Relaxed crystal structures

BaPtP (P213), relaxed in PBE:
{"group": "P2_13", "cell": {"a": 6.599}, "sites": [["Ba", "4a", 0.1095, 0.1095, 0.1095], ["Pt", "4a", 0.4008, 0.4008, 0.4008], ["P", "4a", 0.8334, 0.8334, 0.8334]]}

YPtP (P63/mmc), relaxed in PBE:
{"group": "P6_3/mmc", "cell": {"a": 4.119, "c": 7.847}, "sites": [["Y", "2a", 0, 0, 0], ["Pt", "2c", "1/3", "2/3", 0.25], ["P", "2d", "1/3", "2/3", 0.75]]}

LiMgPtP (P63mc), relaxed in PBE:
{"group": "P6_3mc", "cell": {"a": 4.239, "c": 8.002}, "sites": [["Pt", "2a", 0, 0, 0.25], ["P", "2b", "1/3", "2/3", 0.2601], ["Mg", "2b", "1/3", "2/3", 0.5864], ["Li", "2b", "1/3", "2/3", 0.9183]]}

LiMgPtP (F-43m), relaxed in PBE:
{"group": "F-43m", "cell": {"a": 6.151}, "sites": [["P", "4a", 0, 0, 0], ["Mg", "4b", 0.5, 0.5, 0.5], ["Pt", "4c", 0.25, 0.25, 0.25], ["Li", "4d", 0.75, 0.75, 0.75]]}

TiWP2 (P-6m2), relaxed in PBE:
{"group": "P-6m2", "cell": {"a": 3.228, "c": 6.6}, "sites": [["Ti", "1a", 0, 0, 0], ["W", "1b", 0, 0, 0.5], ["P", "2h", "1/3", "2/3", 0.2555]]}

TiWP2 (Imm2), relaxed in PBE:
{"group": "Imm2", "cell": {"a": 3.292, "b": 3.228, "c": 11.151}, "sites": [["Ti", "2a", 0, 0, 0], ["W", "2b", 0, 0.5, 0.255], ["P", "2a", 0, 0, 0.4207], ["P", "2b", 0, 0.5, 0.6674]]}

LaPtP (I41md), relaxed in PBE:
{"group": "I4_1md", "cell": {"a": 4.187, "c": 14.631}, "sites": [["La", "4a", 0, 0, 0], ["Pt", "4a", 0, 0, 0.5855], ["P", "4a", 0, 0, 0.4176]]}

BaAuP (I41md), relaxed in PBE:
{"group": "I4_1md", "cell": {"a": 4.503, "c": 15.344}, "sites": [["Ba", "4a", 0, 0, 0], ["Au", "4a", 0, 0, 0.5852], ["P", "4a", 0, 0, 0.4152]]}

KBaPt2P2 (P21), relaxed in PBE:
{"group": "P2_1", "cell": {"a": 6.535, "b": 6.574, "c": 6.554, "beta": 89.58}, "sites": [["Ba", "2a", 0.1246, 0.11, 0.8634], ["K", "2a", 0.3843, 0.8726, 0.3731], ["Pt", "2a", 0.3992, 0.391, 0.1492], ["Pt", "2a", 0.0996, 0.5922, 0.6514], ["P", "2a", 0.8426, 0.833, 0.5896], ["P", "2a", 0.6602, 0.1498, 0.0904]]}

TiMoP2 (Imm2), relaxed in PBE:
{"group": "Imm2", "cell": {"a": 3.312, "b": 3.209, "c": 11.141}, "sites": [["Ti", "2a", 0, 0, 0], ["Mo", "2b", 0, 0.5, 0.2539], ["P", "2a", 0, 0, 0.4199], ["P", "2b", 0, 0.5, 0.6676]]}
